Relaxed point defects in Sc2Mo3O12 (R-3c)

Each is one defect in a periodic cell, named by the atoms that it adds and removes. Nearby atoms may have rearranged, and its site needn't be the most stable one. Unless it was free, the lattice is the bulk crystal's, which may come from another functional.

Tc in place of one Mo atom (Mo11O48Sc8Tc, charge -1, atomic moments summing to 1.8 μB), relaxed in r2SCAN:
68
Lattice="-9.551 0 0 -4.7755 -8.2714 0 -4.7755 -2.7571 16.4788" pbc="T T T"
O -8.416 -6.807 0.628
O -11.21 -5.863 0.634
Sc -4.773 -2.752 0.63
O -9.001 -3.933 0.651
O -3.693 -4.121 1.731
O -6.486 -3.03 1.751
O -4.126 -1.151 1.755
Mo -8.175 -7.836 2.046
Mo -12.229 -5.534 2.039
Mo -8.219 -3.207 2.059
O -6.458 -7.999 2.352
O -13.232 -6.939 2.351
O -8.952 -1.639 2.35
O -8.958 -7.099 3.429
O -11.21 -5.202 3.425
O -8.456 -4.248 3.444
Sc -14.278 -8.292 3.573
O -12.707 -8.609 4.762
O -5.359 -6.663 4.765
Sc -9.586 -5.555 4.761
O -10.712 -1.268 4.777
O -10.632 -6.834 5.846
O -10.173 -3.884 5.849
O -7.85 -5.761 5.883
Tc -11.652 -8.272 6.182
Mo -6.127 -5.954 6.179
Mo -10.902 -2.318 6.176
O -5.396 -4.387 6.499
O -3.072 -2.512 6.487
O -5.872 -1.452 6.511
O -12.701 -7.923 7.603
O -5.925 -7.002 7.578
Sc -4.815 -2.722 7.597
O -10.122 -1.609 7.583
Sc -14.276 -8.254 8.785
O -8.971 -9.444 8.928
O -13.238 -4.034 8.911
O -6.436 -3.08 8.933
O -13.235 -9.616 10.003
O -16.016 -8.545 9.992
O -13.722 -6.643 10.013
Mo -8.18 -8.711 10.309
Mo -12.995 -5.07 10.299
Mo -7.453 -2.747 10.318
O -8.902 -7.125 10.61
O -11.26 -5.238 10.601
O -8.465 -4.162 10.629
O -8.413 -9.744 11.725
Sc -9.554 -5.522 11.731
O -13.775 -4.345 11.709
O -6.433 -2.412 11.721
O -10.655 -6.801 13.012
O -7.895 -5.831 13.026
O -10.118 -3.931 13.025
Sc -4.769 -2.749 12.954
O -10.167 -9.411 14.126
O -5.864 -4.099 14.113
O -12.621 -3.033 14.133
Mo -10.891 -7.832 14.417
Mo -6.871 -5.512 14.42
Mo -10.891 -3.196 14.421
O -14.942 -9.887 14.704
O -12.619 -7.999 14.712
O -15.412 -6.923 14.727
O -10.112 -7.096 15.811
O -7.89 -5.197 15.817
O -10.648 -4.223 15.827
Sc -14.322 -8.282 15.882

Tc in place of one Mo atom (Mo23O96Sc16Tc, charge +1), relaxed in r2SCAN:
136
Lattice="-9.551 -5.5143 8.2394 0 11.0285 8.2394 -9.551 5.5143 -8.2394" pbc="T T T"
O -8.903 3.902 -5.827
Sc -9.618 5.521 -4.783
O -10.057 7.1 -3.462
O -10.618 4.243 -3.448
O -7.837 5.234 -3.415
O -10.162 1.626 -2.363
O -12.59 7.979 -2.391
O -5.864 6.881 -2.32
Tc -6.852 5.517 -2.054
Mo -10.866 7.83 -2.074
Mo -10.868 3.203 -2.047
O -5.887 4.137 -1.787
O -10.162 9.41 -1.771
O -12.591 3.051 -1.725
O -10.053 3.932 -0.662
O -7.827 5.817 -0.689
O -10.61 6.793 -0.671
Sc -4.735 2.694 -0.567
Sc -14.336 2.755 -0.617
Sc -9.562 11.04 -0.606
O -6.45 2.449 0.632
O -4.258 4.356 0.632
O -8.438 9.752 0.649
O -3.691 1.44 0.661
O -13.24 1.491 0.682
O -15.981 2.443 0.686
O -13.793 4.378 0.657
Sc -9.614 5.509 0.663
O -11.208 10.696 0.665
O -9.002 12.632 0.674
O -8.453 4.19 1.743
O -1.732 5.221 1.736
O -8.894 7.119 1.717
O -13.231 12.439 1.743
O -4.189 -1.164 1.781
O -13.719 -1.135 1.762
O -18.01 4.156 1.767
O -11.284 5.264 1.762
O -6.485 13.499 1.759
Mo -7.461 2.76 2.043
Mo -13.019 5.103 2.048
Mo -3.457 5.063 2.041
Mo -8.204 8.713 2.046
Mo -13.013 0.445 2.078
Mo -3.473 0.404 2.073
Mo -17.008 2.747 2.077
Mo -12.231 11.025 2.059
Mo -8.207 13.341 2.072
O -8.481 1.36 2.34
O -1.737 0.247 2.355
O -11.289 0.286 2.388
O -18.01 1.324 2.372
O -4.163 6.64 2.372
O -13.739 6.667 2.355
O -6.48 8.562 2.352
O -13.244 9.618 2.367
O -6.438 3.052 3.44
O -3.686 4.009 3.431
O -9.001 9.424 3.443
Sc -9.557 0 3.509
O -4.245 1.131 3.464
O -13.814 1.157 3.483
O -16.001 3.054 3.492
O -13.234 4.061 3.455
Sc -14.348 8.297 3.525
Sc -4.774 8.277 3.515
O -11.214 11.346 3.46
O -8.435 12.295 3.465
Sc -14.282 2.816 4.688
Sc -4.784 2.756 4.737
Sc -9.561 11.014 4.724
O -10.662 -1.272 4.787
O -7.893 -0.302 4.775
O -10.108 1.602 4.783
O -15.433 6.978 4.782
O -5.896 6.998 4.774
O -12.676 7.953 4.773
O -3.12 7.962 4.781
O -14.892 9.875 4.793
O -5.337 9.877 4.782
O -10.183 -3.889 5.87
O -5.862 1.412 5.884
O -12.637 2.466 5.872
O -14.966 4.349 5.883
O -5.4 4.373 5.854
O -10.646 9.678 5.871
O -1.096 9.685 5.886
O -7.849 10.744 5.872
O -17.403 10.753 5.885
Mo -10.899 -2.315 6.181
Mo -6.878 0.002 6.18
Mo -10.9 2.316 6.18
Mo -15.673 5.943 6.182
Mo -6.127 5.95 6.167
Mo -11.659 8.269 6.174
Mo -2.108 8.277 6.185
Mo -15.679 10.595 6.192
Mo -6.123 10.604 6.175
O -12.634 -2.474 6.496
O -5.876 -1.416 6.485
O -10.193 3.897 6.475
O -17.397 5.794 6.491
O -7.848 5.783 6.484
O -10.658 6.855 6.482
O -1.104 6.862 6.494
O -14.957 12.177 6.492
O -5.427 12.207 6.459
O -10.106 -1.602 7.578
O -7.898 0.315 7.578
O -10.656 1.281 7.58
Sc -9.563 5.513 7.634
O -14.889 6.669 7.576
O -5.34 6.669 7.567
O -12.677 8.594 7.572
O -3.13 8.601 7.58
O -15.442 9.555 7.589
O -5.875 9.576 7.58
Sc -4.795 8.247 8.833
Sc -14.324 8.268 8.844
Sc -9.554 0 8.852
O -8.462 4.223 8.896
O -11.219 5.19 8.902
O -9.009 7.108 8.902
O -8.938 1.604 10.005
O -13.237 6.929 9.991
O -6.499 7.991 9.985
Mo -8.226 3.19 10.3
Mo -12.237 5.512 10.299
Mo -8.224 7.832 10.3
O -6.499 3.037 10.611
O -13.25 4.102 10.597
O -8.941 9.412 10.609
O -9.012 3.915 11.696
O -11.223 5.824 11.701
O -8.456 6.792 11.699
Sc -9.561 5.51 12.965

Tc in place of one Mo atom (Mo23O96Sc16Tc, atomic moments summing to 0.9 μB), loosely relaxed in r2SCAN:
136
Lattice="-9.551 -5.5143 8.2394 0 11.0285 8.2394 -9.551 5.5143 -8.2394" pbc="T T T"
Sc -9.557 5.504 -4.709
O -10.694 4.227 -3.474
O -7.944 5.134 -3.389
O -10.107 7.101 -3.446
O -10.172 1.619 -2.372
O -12.622 8 -2.372
O -5.823 6.897 -2.309
Mo -10.894 3.197 -2.065
Tc -6.872 5.513 -2.053
Mo -10.897 7.832 -2.055
O -5.825 4.125 -1.82
O -10.176 9.413 -1.757
O -12.616 3.03 -1.734
O -10.094 3.93 -0.679
O -7.918 5.9 -0.702
Sc -14.334 2.753 -0.6
Sc -4.778 2.766 -0.619
O -10.684 6.801 -0.648
Sc -9.556 11.027 -0.608
O -6.441 2.445 0.643
Sc -9.557 5.522 0.597
O -13.224 1.475 0.667
O -3.673 1.488 0.657
O -15.988 2.421 0.674
O -13.78 4.35 0.669
O -4.236 4.366 0.652
O -8.445 9.751 0.659
O -11.212 10.7 0.662
O -9.003 12.625 0.663
O -8.456 4.176 1.734
O -11.262 5.229 1.749
O -1.716 5.235 1.742
O -13.233 12.439 1.749
O -6.488 13.508 1.749
O -13.707 -1.146 1.758
O -4.152 -1.136 1.751
O -18.008 4.159 1.759
O -8.93 7.13 1.751
Mo -7.456 2.761 2.048
Mo -12.99 0.433 2.065
Mo -3.436 0.444 2.056
Mo -17.004 2.746 2.072
Mo -12.988 5.066 2.066
Mo -3.443 5.077 2.052
Mo -8.214 8.71 2.058
Mo -12.23 11.025 2.06
Mo -8.213 13.343 2.061
O -11.262 0.273 2.367
O -1.709 0.283 2.367
O -18.004 1.331 2.389
O -8.464 1.349 2.355
O -13.707 6.644 2.376
O -4.157 6.654 2.372
O -6.487 8.548 2.366
O -13.238 9.613 2.366
O -8.929 14.921 2.378
O -6.439 3.081 3.447
O -3.674 4.032 3.449
Sc -9.548 0.002 3.51
O -13.777 1.15 3.466
O -4.228 1.16 3.453
O -15.99 3.062 3.476
O -13.222 4.023 3.464
Sc -14.327 8.268 3.514
Sc -4.777 8.273 3.513
O -9.003 9.429 3.456
O -11.213 11.347 3.458
O -8.441 12.299 3.458
Sc -14.327 2.742 4.74
Sc -4.781 2.758 4.72
Sc -9.554 11.027 4.727
O -10.657 -1.275 4.779
O -7.89 -0.321 4.78
O -10.096 1.599 4.781
O -15.436 6.99 4.781
O -5.887 6.998 4.781
O -12.666 7.949 4.781
O -3.116 7.951 4.781
O -14.876 9.867 4.783
O -5.327 9.873 4.782
O -10.167 -3.895 5.866
O -5.868 1.414 5.871
O -12.61 2.479 5.876
O -14.951 4.369 5.872
O -5.395 4.379 5.865
O -10.643 9.683 5.875
O -1.091 9.684 5.873
O -17.392 10.75 5.873
O -7.843 10.753 5.873
Mo -10.885 -2.317 6.177
Mo -6.874 0.001 6.18
Mo -10.883 2.316 6.182
Mo -15.667 5.949 6.18
Mo -6.115 5.955 6.179
Mo -11.65 8.271 6.181
Mo -2.099 8.273 6.179
Mo -15.665 10.588 6.181
Mo -6.116 10.593 6.179
O -12.611 -2.481 6.488
O -5.871 -1.413 6.493
O -10.167 3.897 6.484
O -17.393 5.788 6.491
O -7.84 5.791 6.492
O -10.646 6.858 6.49
O -1.096 6.859 6.488
O -14.949 12.168 6.486
O -5.402 12.177 6.479
O -10.097 -1.6 7.576
O -7.891 0.325 7.579
O -10.651 1.276 7.581
Sc -9.552 5.513 7.634
O -14.878 6.67 7.577
O -5.326 6.676 7.576
O -12.668 8.597 7.578
O -3.116 8.599 7.577
O -15.434 9.548 7.581
O -5.881 9.555 7.579
Sc -9.547 -0.006 8.85
Sc -14.326 8.269 8.846
Sc -4.773 8.274 8.846
O -8.445 4.232 8.9
O -11.21 5.186 8.902
O -9.001 7.111 8.902
O -8.93 1.611 9.997
O -13.232 6.925 9.99
O -6.486 7.996 9.987
Mo -8.213 3.192 10.299
Mo -12.228 5.511 10.299
Mo -8.212 7.831 10.3
O -6.486 3.029 10.607
O -13.237 4.101 10.605
O -8.932 9.408 10.61
O -9.002 3.912 11.697
O -11.211 5.833 11.699
O -8.44 6.789 11.698
Sc -9.55 5.512 12.965

Tc in place of one Mo atom (Mo11O48Sc8Tc, charge +1), loosely relaxed in HSE06:
68
Lattice="-9.551 0 0 -4.7755 -8.2714 0 -4.7755 -2.7571 16.4788" pbc="T T T"
Sc -4.768 -2.767 0.57
O -8.504 -6.791 0.712
O -11.219 -5.8 0.712
O -9.008 -3.892 0.695
O -6.501 -3.018 1.711
O -3.688 -4.108 1.767
O -4.191 -1.126 1.75
Mo -8.265 -7.838 2.074
Mo -12.23 -5.494 2.091
Mo -8.2 -3.169 2.05
O -6.538 -7.997 2.372
O -13.219 -6.907 2.424
O -8.884 -1.594 2.404
Sc -14.402 -8.246 3.447
O -9.036 -7.123 3.476
O -11.206 -5.18 3.48
O -8.407 -4.211 3.453
Sc -9.492 -5.444 4.667
O -12.601 -8.564 4.847
O -5.312 -6.694 4.811
O -10.603 -1.3 4.789
O -10.651 -6.912 5.894
O -7.819 -5.819 5.866
O -10.186 -3.905 5.884
Tc -11.616 -8.268 6.182
Mo -6.101 -5.949 6.178
Mo -10.875 -2.321 6.178
O -5.405 -4.366 6.464
O -3.038 -2.451 6.51
O -5.873 -1.353 6.463
O -12.589 -7.974 7.527
O -10.071 -1.578 7.538
O -5.814 -6.969 7.564
Sc -4.72 -2.831 7.692
O -9.05 -9.424 8.885
Sc -14.397 -8.3 8.909
O -13.194 -4.068 8.909
O -6.439 -3.094 8.868
O -13.228 -9.647 9.938
O -16.094 -8.553 9.967
O -13.668 -6.683 9.968
Mo -8.267 -8.713 10.282
Mo -12.976 -5.11 10.31
Mo -7.456 -2.784 10.264
O -8.96 -7.152 10.616
O -11.274 -5.261 10.634
O -8.458 -4.174 10.592
O -8.495 -9.761 11.645
O -6.437 -2.476 11.637
O -13.773 -4.384 11.67
Sc -9.547 -5.509 11.787
O -7.889 -5.841 13.038
O -10.095 -3.896 13.028
Sc -4.789 -2.767 12.966
O -10.666 -6.786 13.052
O -10.205 -9.408 14.074
O -5.876 -4.118 14.09
O -12.604 -3.029 14.073
Mo -10.895 -7.84 14.424
Mo -6.873 -5.514 14.419
Mo -10.894 -3.188 14.41
O -15.419 -6.906 14.743
O -14.971 -9.892 14.752
O -12.602 -7.998 14.774
O -10.085 -7.135 15.802
O -7.883 -5.191 15.806
O -10.657 -4.241 15.782
Sc -14.343 -8.263 15.87

Tc in place of one Mo atom (Mo11O48Sc8Tc, charge -1, atomic moments summing to 1.8 μB), relaxed in HSE06:
68
Lattice="-9.551 0 0 -4.7755 -8.2714 0 -4.7755 -2.7571 16.4788" pbc="T T T"
O -8.423 -6.816 0.642
O -11.217 -5.853 0.644
Sc -4.775 -2.751 0.623
O -8.992 -3.933 0.663
O -3.692 -4.132 1.717
O -6.499 -3.028 1.738
O -4.119 -1.144 1.746
Mo -8.173 -7.841 2.043
Mo -12.234 -5.531 2.034
Mo -8.218 -3.203 2.056
O -6.471 -8.001 2.359
O -13.229 -6.922 2.358
O -8.944 -1.647 2.356
O -8.947 -7.099 3.41
O -11.215 -5.205 3.403
O -8.462 -4.238 3.426
Sc -14.272 -8.292 3.582
O -12.708 -8.609 4.769
O -5.37 -6.665 4.783
Sc -9.59 -5.56 4.758
O -10.709 -1.276 4.792
O -10.632 -6.837 5.834
O -10.181 -3.874 5.836
O -7.838 -5.755 5.87
Tc -11.646 -8.273 6.181
Mo -6.131 -5.949 6.181
Mo -10.905 -2.323 6.175
O -5.4 -4.398 6.511
O -3.058 -2.517 6.501
O -5.866 -1.446 6.52
O -12.699 -7.929 7.596
O -5.922 -6.995 7.562
Sc -4.818 -2.716 7.6
O -10.13 -1.609 7.565
Sc -14.269 -8.254 8.776
O -8.962 -9.442 8.948
O -13.245 -4.043 8.932
O -6.441 -3.072 8.954
O -13.236 -9.632 9.999
O -16.028 -8.544 9.984
O -13.718 -6.633 10.01
Mo -8.177 -8.706 10.312
Mo -12.993 -5.075 10.302
Mo -7.458 -2.747 10.324
O -8.892 -7.132 10.622
O -11.272 -5.242 10.612
O -8.459 -4.15 10.646
O -8.417 -9.735 11.712
Sc -9.554 -5.523 11.738
O -13.763 -4.342 11.695
O -6.438 -2.418 11.71
O -10.65 -6.812 13.026
O -7.89 -5.827 13.043
O -10.129 -3.934 13.043
Sc -4.768 -2.749 12.95
O -10.175 -9.404 14.119
O -5.87 -4.112 14.101
O -12.609 -3.03 14.125
Mo -10.892 -7.837 14.416
Mo -6.866 -5.514 14.42
Mo -10.894 -3.191 14.421
O -14.949 -9.895 14.709
O -12.605 -8.001 14.721
O -15.414 -6.911 14.734
O -10.12 -7.096 15.793
O -7.885 -5.205 15.801
O -10.642 -4.214 15.811
Sc -14.32 -8.281 15.885
